Relaxed structures from a DFT study of Mn on Ga's site at the Ga core of the 30° Shockley partial in GaAs (F-43m)

They can include metastable forms and reference structures, such as a clean host or a free molecule. Learned potentials proposed many of the starting structures, and made any amorphous part.

The defect in the dipole's cell (As288Ga287Mn, charge +2, net moment 4 μB), relaxed in r2SCAN:
576
Lattice="21.4436 -19.6645 0.9696 20.3312 19.6645 -0.8532 0 0 16.0337" pbc="T T T"
As 12.494 9.398 -0.36
Ga 28.725 10.221 -0.278
As 17.196 6.132 -0.182
Ga 26.453 6.948 -0.193
As 19.486 9.398 -0.169
As 26.426 9.394 -0.204
Ga 14.826 10.209 -0.241
Ga 21.801 10.211 -0.16
As 14.848 12.674 -0.226
Ga 17.175 13.498 -0.155
Ga 24.111 13.479 -0.156
As 21.916 2.853 -0.058
Ga 17.262 3.681 -0.112
Ga 24.214 3.677 -0.081
As 24.152 6.126 -0.141
Ga 19.514 6.944 -0.148
As 21.801 12.665 -0.134
As 24.133 15.932 -0.088
As 17.229 15.963 -0.084
Ga 19.566 16.786 -0.045
As 12.971 -0.458 0.143
As 19.738 -0.413 0.078
Ga 15.217 0.412 0.058
Ga 22.04 0.403 0.068
Ga 12.989 -2.917 0.287
Ga 26.87 -2.87 0.256
As 29.29 -6.953 0.407
As 31.628 -3.615 0.403
Ga 10.73 -6.302 0.468
Ga 31.616 -6.106 0.499
As 10.758 -3.895 0.473
As 8.394 -7.011 0.596
Ga 6.098 -2.903 0.712
Ga 33.98 -2.87 0.811
As 6.135 -0.43 0.851
Ga 3.897 0.442 0.952
As 34.231 -0.412 1.125
As 41.164 -0.411 1.066
Ga 38.86 0.437 1.093
As 4.22 2.882 1.193
Ga 6.583 3.681 1.261
As 6.637 6.138 1.367
Ga 34.557 3.828 1.476
As 34.536 6.248 1.536
Ga 8.983 6.917 1.558
Ga 11.326 10.234 1.619
Ga 32.203 0.655 1.656
As 11.429 2.805 1.682
As 32.244 3.043 1.688
As 13.691 6.125 1.723
Ga 29.916 6.989 1.691
As 29.899 9.427 1.704
As 9.58 -0.623 1.76
Ga 13.745 3.669 1.8
As 27.624 6.148 1.807
Ga 16.017 6.943 1.805
As 15.999 9.401 1.777
As 22.959 9.393 1.842
Ga 18.322 10.217 1.829
Ga 25.267 10.206 1.807
As 25.261 12.655 1.83
As 18.437 2.857 1.916
As 25.381 2.856 1.931
Ga 20.745 3.675 1.931
Ga 27.659 3.702 1.856
As 20.68 6.126 1.866
Ga 22.989 6.942 1.86
As 18.332 12.677 1.852
Ga 20.654 13.492 1.877
As 20.7 15.949 1.949
Ga 23.019 16.776 1.941
Ga 25.541 0.408 2.05
As 16.284 -0.415 2.118
As 23.241 -0.417 2.074
As 30.113 -0.41 2.078
Ga 11.766 0.392 2.076
Ga 18.582 0.409 2.079
As 18.732 -16.773 2.186
Ga 21.052 -15.95 2.159
As 21.113 -13.495 2.243
As 21.052 -3.679 2.198
Ga 16.413 -2.866 2.219
Ga 23.364 -2.869 2.206
Ga 23.435 -12.681 2.256
Ga 16.522 -12.639 2.302
As 16.512 -10.197 2.331
As 23.456 -10.224 2.288
Ga 18.824 -9.39 2.288
Ga 25.78 -9.417 2.335
As 25.773 -6.956 2.313
As 18.797 -6.941 2.274
Ga 14.159 -6.153 2.35
Ga 21.11 -6.131 2.261
As 14.12 -3.702 2.306
As 28.065 -3.681 2.304
Ga 28.1 -6.148 2.387
Ga 9.555 -3.01 2.403
Ga 30.396 -2.87 2.356
As 30.448 -10.271 2.487
Ga 11.879 -9.433 2.465
As 11.864 -6.994 2.493
As 32.788 -6.951 2.539
Ga 7.233 -6.202 2.612
Ga 35.128 -6.167 2.739
As 7.25 -3.759 2.662
Ga 7.489 0.411 2.738
As 35.174 -3.699 2.81
Ga 37.524 -2.881 2.9
As 2.809 -0.423 2.953
Ga 0.522 0.426 2.999
As 37.695 -0.413 3.094
Ga 35.426 0.475 3.15
As 7.797 2.822 3.254
As 35.618 2.918 3.452
Ga 10.172 3.578 3.608
As 10.165 6.063 3.595
Ga 33.388 7.011 3.568
Ga 31.043 3.802 3.706
As 31.073 6.225 3.695
Ga 12.493 6.92 3.701
As 12.494 9.395 3.65
Ga 28.737 10.225 3.723
As 14.931 2.851 3.848
As 17.191 6.124 3.825
Ga 26.457 6.957 3.816
As 19.487 9.398 3.836
As 26.432 9.404 3.802
Ga 14.824 10.211 3.768
Ga 21.803 10.214 3.847
As 14.843 12.678 3.786
Ga 24.126 13.489 3.848
As 21.92 2.855 3.947
As 28.805 2.897 3.88
Ga 17.255 3.67 3.899
Ga 24.215 3.679 3.927
As 24.158 6.129 3.865
Ga 19.51 6.942 3.86
As 21.812 12.671 3.87
Ga 17.174 13.49 3.857
As 24.175 15.947 3.914
As 17.223 15.952 3.933
Ga 19.556 16.778 3.966
As 19.776 -0.416 4.074
As 26.679 -0.426 4.097
Ga 15.062 0.408 4.09
Ga 22.069 0.406 4.062
Ga 28.94 0.462 4.059
As 22.184 -16.782 4.157
Ga 24.517 -15.954 4.172
Ga 17.607 -15.939 4.212
As 17.582 -3.686 4.22
As 24.542 -3.688 4.234
Ga 19.884 -2.867 4.192
As 12.737 -0.437 4.197
As 17.647 -13.486 4.291
As 24.585 -13.5 4.263
Ga 19.963 -12.671 4.255
Ga 26.918 -12.694 4.33
As 19.972 -10.217 4.288
Ga 15.355 -9.402 4.349
Ga 22.29 -9.406 4.289
As 15.331 -6.957 4.34
As 22.273 -6.951 4.274
Ga 17.636 -6.136 4.28
Ga 24.593 -6.146 4.302
Ga 12.942 -2.885 4.298
Ga 26.861 -2.88 4.276
As 13.049 -10.226 4.441
As 26.949 -10.232 4.353
As 29.291 -6.953 4.419
As 31.638 -3.623 4.431
Ga 29.283 -9.429 4.465
Ga 10.672 -6.139 4.485
Ga 31.621 -6.115 4.514
As 10.638 -3.662 4.496
As 8.385 -6.994 4.602
Ga 6.166 -2.905 4.713
Ga 34 -2.886 4.815
As 6.404 -0.441 4.806
Ga 4.077 0.415 4.918
As 41.121 -0.42 5.089
Ga 38.835 0.43 5.14
As 34.265 -0.416 5.153
As 4.248 2.87 5.19
Ga 6.598 3.67 5.254
As 6.647 6.131 5.363
Ga 34.544 3.788 5.5
As 34.538 6.217 5.552
Ga 8.988 6.916 5.559
Ga 11.328 10.233 5.629
Ga 32.202 0.665 5.662
As 11.388 2.78 5.713
As 32.224 3.047 5.709
As 13.679 6.107 5.735
Ga 29.905 7 5.719
As 29.895 9.435 5.714
Ga 13.726 3.644 5.817
As 27.615 6.153 5.82
Ga 16.01 6.929 5.812
As 15.998 9.388 5.78
As 22.958 9.391 5.849
Ga 18.322 10.208 5.835
Ga 25.265 10.202 5.816
As 25.255 12.649 5.842
As 18.442 2.857 5.922
As 25.369 2.857 5.944
Ga 20.75 3.675 5.938
Ga 27.644 3.709 5.887
As 20.681 6.126 5.872
Ga 22.99 6.94 5.867
As 18.338 12.667 5.856
Ga 20.659 13.488 5.88
As 20.71 15.945 5.947
Ga 23.028 16.781 5.933
As 16.309 -0.42 6.065
As 23.21 -0.422 6.092
As 30.125 -0.417 6.101
Ga 18.6 0.409 6.051
Ga 25.498 0.407 6.079
As 18.718 -16.78 6.202
Ga 21.04 -15.949 6.17
As 21.045 -3.685 6.211
Ga 16.415 -2.871 6.212
Ga 23.355 -2.874 6.218
As 21.104 -13.496 6.252
Ga 16.518 -12.651 6.315
Ga 23.426 -12.678 6.266
As 16.508 -10.207 6.345
As 23.451 -10.223 6.297
Ga 18.819 -9.397 6.299
Ga 25.777 -9.418 6.346
As 25.771 -6.958 6.323
As 18.792 -6.947 6.288
Ga 14.164 -6.157 6.345
Ga 21.104 -6.137 6.272
As 14.122 -3.707 6.284
As 28.063 -3.683 6.318
Ga 11.63 0.381 6.271
Ga 11.877 -9.434 6.445
As 11.866 -6.997 6.436
Ga 28.098 -6.15 6.399
Ga 30.397 -2.88 6.382
As 30.45 -10.272 6.494
As 32.788 -6.952 6.554
Ga 7.227 -6.215 6.63
Ga 9.523 -3.01 6.62
As 7.224 -3.775 6.707
Ga 35.125 -6.158 6.753
As 35.165 -3.687 6.835
Ga 37.52 -2.883 6.917
As 2.856 -0.417 6.891
Ga 7.349 0.43 6.935
Ga 0.566 0.425 6.955
As 37.671 -0.417 7.134
As 9.516 -0.617 7.248
Ga 35.391 0.467 7.26
As 7.759 2.847 7.281
As 35.608 2.912 7.485
Ga 10.15 3.595 7.629
As 10.156 6.073 7.606
Ga 33.379 7.013 7.582
As 31.069 6.213 7.707
Ga 12.49 6.92 7.709
As 12.495 9.394 7.657
Ga 28.723 10.221 7.733
Ga 31.047 3.78 7.763
As 17.197 6.131 7.833
Ga 26.45 6.949 7.834
As 19.486 9.397 7.846
As 26.424 9.395 7.813
Ga 14.829 10.202 7.77
As 14.855 12.664 7.782
As 14.952 2.849 7.855
As 28.799 2.892 7.89
Ga 17.264 3.68 7.904
Ga 24.212 3.676 7.946
As 24.151 6.126 7.877
Ga 19.515 6.943 7.868
Ga 21.802 10.21 7.856
As 21.801 12.664 7.881
Ga 17.185 13.484 7.861
Ga 24.112 13.479 7.858
As 17.245 15.942 7.931
As 24.133 15.932 7.925
As 21.914 2.853 7.959
Ga 19.578 16.779 7.968
As 19.735 -0.414 8.091
As 26.669 -0.424 8.094
Ga 15.219 0.412 8.075
Ga 22.036 0.402 8.08
Ga 28.934 0.455 8.071
As 22.193 -16.783 8.153
Ga 24.524 -15.957 8.169
Ga 17.596 -15.945 8.231
As 17.566 -3.682 8.23
As 24.536 -3.692 8.241
Ga 19.87 -2.865 8.201
As 12.972 -0.458 8.159
As 17.644 -13.492 8.304
As 24.588 -13.503 8.262
Ga 19.959 -12.675 8.267
Ga 26.924 -12.705 8.332
As 19.971 -10.222 8.298
Ga 22.288 -9.41 8.299
As 22.271 -6.955 8.283
Ga 17.624 -6.134 8.29
Ga 24.59 -6.148 8.311
Ga 12.989 -2.917 8.303
Ga 26.851 -2.877 8.285
As 26.95 -10.24 8.36
Ga 15.344 -9.401 8.359
As 15.316 -6.952 8.351
As 29.29 -6.955 8.429
As 31.643 -3.618 8.45
As 13.032 -10.208 8.45
Ga 29.282 -9.432 8.473
Ga 10.729 -6.302 8.486
Ga 31.619 -6.107 8.526
As 10.757 -3.894 8.49
As 8.393 -7.011 8.609
Ga 6.098 -2.904 8.727
Ga 34.004 -2.833 8.844
As 6.137 -0.431 8.861
Ga 3.9 0.442 8.959
As 41.207 -0.42 9.074
Ga 38.919 0.421 9.12
As 34.17 -0.378 9.225
As 4.221 2.882 9.207
Ga 6.583 3.679 9.276
As 6.637 6.136 9.383
Ga 34.505 3.765 9.538
As 34.538 6.2 9.558
Ga 8.983 6.915 9.574
Ga 11.327 10.23 9.636
As 11.429 2.804 9.698
As 32.207 3.003 9.734
As 13.691 6.124 9.739
Ga 29.901 7.014 9.721
As 29.892 9.446 9.722
As 9.579 -0.622 9.774
Ga 13.745 3.668 9.817
As 27.619 6.146 9.831
Ga 16.017 6.941 9.821
As 16 9.398 9.792
Ga 18.323 10.212 9.846
Ga 25.266 10.208 9.826
As 25.259 12.657 9.847
As 18.437 2.857 9.935
Ga 27.665 3.697 9.916
As 20.679 6.126 9.884
Ga 22.988 6.942 9.88
As 22.959 9.393 9.859
As 18.336 12.67 9.871
Ga 20.656 13.488 9.894
As 25.379 2.858 9.956
Ga 20.745 3.674 9.951
As 20.704 15.944 9.967
Ga 23.022 16.774 9.957
As 16.286 -0.414 10.135
As 23.216 -0.422 10.095
As 30.067 -0.415 10.073
Ga 11.765 0.392 10.091
Ga 18.585 0.41 10.096
Ga 25.505 0.407 10.083
As 18.734 -16.786 10.205
Ga 21.05 -15.953 10.174
As 21.045 -3.685 10.215
Ga 16.414 -2.865 10.236
Ga 23.354 -2.873 10.225
As 21.11 -13.5 10.259
Ga 16.512 -12.656 10.325
Ga 23.431 -12.686 10.272
As 16.507 -10.211 10.349
As 23.45 -10.23 10.305
Ga 18.818 -9.399 10.305
As 25.765 -6.965 10.33
As 18.792 -6.949 10.291
Ga 21.104 -6.137 10.278
As 14.12 -3.7 10.322
As 28.047 -3.693 10.323
Ga 25.775 -9.423 10.352
Ga 14.159 -6.151 10.367
Ga 28.089 -6.154 10.405
Ga 9.554 -3.009 10.419
Ga 30.363 -2.851 10.371
Ga 32.216 0.65 10.38
As 30.448 -10.274 10.504
Ga 11.878 -9.43 10.488
As 11.864 -6.991 10.511
As 32.792 -6.958 10.558
Ga 7.232 -6.202 10.628
Ga 35.137 -6.183 10.745
As 7.248 -3.758 10.678
As 35.2 -3.729 10.807
Ga 7.486 0.41 10.754
Ga 37.551 -2.897 10.917
As 2.831 -0.426 10.966
Ga 0.552 0.425 11.01
As 37.808 -0.442 11.109
Ga 35.537 0.366 11.175
As 7.795 2.821 11.271
As 35.632 2.849 11.478
Ga 10.171 3.577 11.624
As 10.164 6.062 11.612
Ga 33.389 7.004 11.581
Ga 31.091 3.853 11.747
As 31.062 6.264 11.715
Ga 12.493 6.918 11.718
As 12.494 9.393 11.667
Ga 28.733 10.233 11.744
As 17.191 6.125 11.844
Ga 26.457 6.959 11.837
As 26.43 9.407 11.821
Ga 14.825 10.208 11.785
As 14.845 12.672 11.802
As 14.93 2.852 11.865
As 28.851 2.871 11.898
Ga 17.255 3.671 11.917
As 24.157 6.13 11.885
Ga 19.51 6.942 11.879
As 19.487 9.397 11.856
Ga 21.803 10.214 11.866
As 21.811 12.671 11.89
Ga 17.175 13.482 11.877
Ga 24.126 13.49 11.868
As 24.174 15.948 11.934
As 21.919 2.856 11.967
Ga 24.216 3.679 11.95
As 17.231 15.941 11.956
Ga 19.561 16.774 11.985
As 19.773 -0.416 12.096
As 26.648 -0.424 12.116
Ga 15.062 0.409 12.108
Ga 22.065 0.407 12.088
Ga 28.925 0.399 12.08
As 22.187 -16.781 12.17
Ga 17.594 -15.957 12.233
Ga 24.517 -15.955 12.188
As 17.582 -3.686 12.237
Ga 19.883 -2.866 12.211
As 12.736 -0.436 12.214
As 17.648 -13.499 12.307
As 24.586 -13.501 12.278
Ga 19.96 -12.676 12.273
Ga 26.918 -12.695 12.346
As 19.97 -10.221 12.305
Ga 22.288 -9.409 12.306
As 22.269 -6.955 12.291
Ga 17.636 -6.135 12.296
Ga 24.588 -6.149 12.319
As 24.533 -3.694 12.25
Ga 12.942 -2.883 12.315
Ga 26.847 -2.874 12.292
As 26.948 -10.234 12.369
Ga 15.356 -9.399 12.364
As 15.331 -6.955 12.355
As 29.289 -6.957 12.432
As 31.633 -3.627 12.429
As 13.055 -10.23 12.456
Ga 29.281 -9.43 12.481
Ga 10.67 -6.135 12.502
Ga 31.615 -6.11 12.523
As 10.637 -3.658 12.512
As 8.383 -6.987 12.62
Ga 6.165 -2.905 12.731
Ga 34.009 -2.921 12.786
As 6.405 -0.441 12.826
Ga 4.078 0.415 12.941
Ga 32.287 0.641 12.955
As 41.176 -0.426 13.104
As 34.409 -0.535 13.157
Ga 38.907 0.425 13.157
As 4.247 2.87 13.208
Ga 6.597 3.67 13.271
As 6.647 6.131 13.38
Ga 34.561 3.766 13.523
As 34.555 6.207 13.556
Ga 8.987 6.916 13.576
Ga 11.326 10.236 13.643
As 11.387 2.781 13.73
As 32.27 2.975 13.683
Ga 29.902 7.016 13.736
As 29.893 9.448 13.736
Ga 13.725 3.645 13.835
As 13.678 6.107 13.753
As 27.62 6.148 13.834
Ga 16.009 6.932 13.831
As 15.996 9.392 13.801
Ga 25.265 10.204 13.834
As 18.441 2.858 13.94
Ga 27.667 3.698 13.872
As 20.681 6.126 13.891
Ga 22.989 6.941 13.885
As 22.957 9.392 13.868
Ga 18.321 10.21 13.856
As 18.336 12.669 13.88
As 25.254 12.651 13.862
Ga 20.657 13.489 13.901
As 30.274 -0.36 14.042
As 25.382 2.858 13.961
Ga 20.748 3.675 13.956
As 20.707 15.947 13.972
Ga 23.027 16.781 13.956
As 16.308 -0.42 14.083
As 23.214 -0.42 14.119
Ga 18.599 0.41 14.071
Ga 25.504 0.408 14.102
As 18.729 -16.775 14.222
Ga 21.043 -15.945 14.186
As 21.048 -3.682 14.23
Ga 16.415 -2.87 14.229
Ga 23.358 -2.871 14.236
As 21.112 -13.492 14.268
Ga 23.431 -12.674 14.281
Ga 16.522 -12.643 14.324
As 23.455 -10.219 14.313
Ga 18.823 -9.392 14.315
As 25.776 -6.952 14.337
As 18.794 -6.943 14.304
Ga 21.107 -6.134 14.289
As 14.122 -3.705 14.3
As 28.075 -3.671 14.321
Ga 11.628 0.381 14.288
As 16.513 -10.199 14.358
Ga 25.781 -9.413 14.361
Ga 14.164 -6.154 14.36
Ga 28.103 -6.138 14.409
Ga 30.396 -2.81 14.356
As 30.449 -10.272 14.51
Ga 11.879 -9.43 14.455
As 11.866 -6.994 14.45
As 32.787 -6.951 14.564
Ga 9.522 -3.009 14.638
Ga 7.226 -6.214 14.651
As 7.224 -3.775 14.726
Ga 35.126 -6.162 14.768
As 35.167 -3.699 14.84
Ga 37.513 -2.863 14.921
As 2.857 -0.417 14.921
Ga 0.567 0.426 14.989
Ga 7.347 0.43 14.956
As 37.678 -0.393 15.095
Mn 35.385 0.516 15.142
As 9.515 -0.617 15.268
As 7.758 2.848 15.299
As 35.665 2.937 15.528
Ga 10.149 3.596 15.647
As 10.155 6.074 15.623
Ga 33.388 7.02 15.571
Ga 31.084 3.759 15.688
As 31.085 6.199 15.704
Ga 12.489 6.923 15.727
As 14.951 2.85 15.872
As 28.827 2.894 15.889
Ga 29.016 0.456 15.998
As 26.73 -0.416 16.099
As 22.193 -16.781 16.172
Ga 24.525 -15.956 16.188
Ga 17.611 -15.894 16.244
As 17.568 -3.68 16.248
Ga 19.873 -2.863 16.219
As 17.667 -13.453 16.315
As 24.59 -13.502 16.279
Ga 19.978 -12.653 16.283
Ga 26.924 -12.703 16.349
As 19.983 -10.204 16.314
Ga 22.299 -9.397 16.315
As 22.281 -6.944 16.299
Ga 17.626 -6.131 16.306
Ga 24.6 -6.138 16.326
As 24.551 -3.682 16.257
As 26.951 -10.238 16.376
Ga 15.346 -9.396 16.371
As 15.318 -6.949 16.366
As 13.034 -10.203 16.459
Ga 29.282 -9.43 16.488
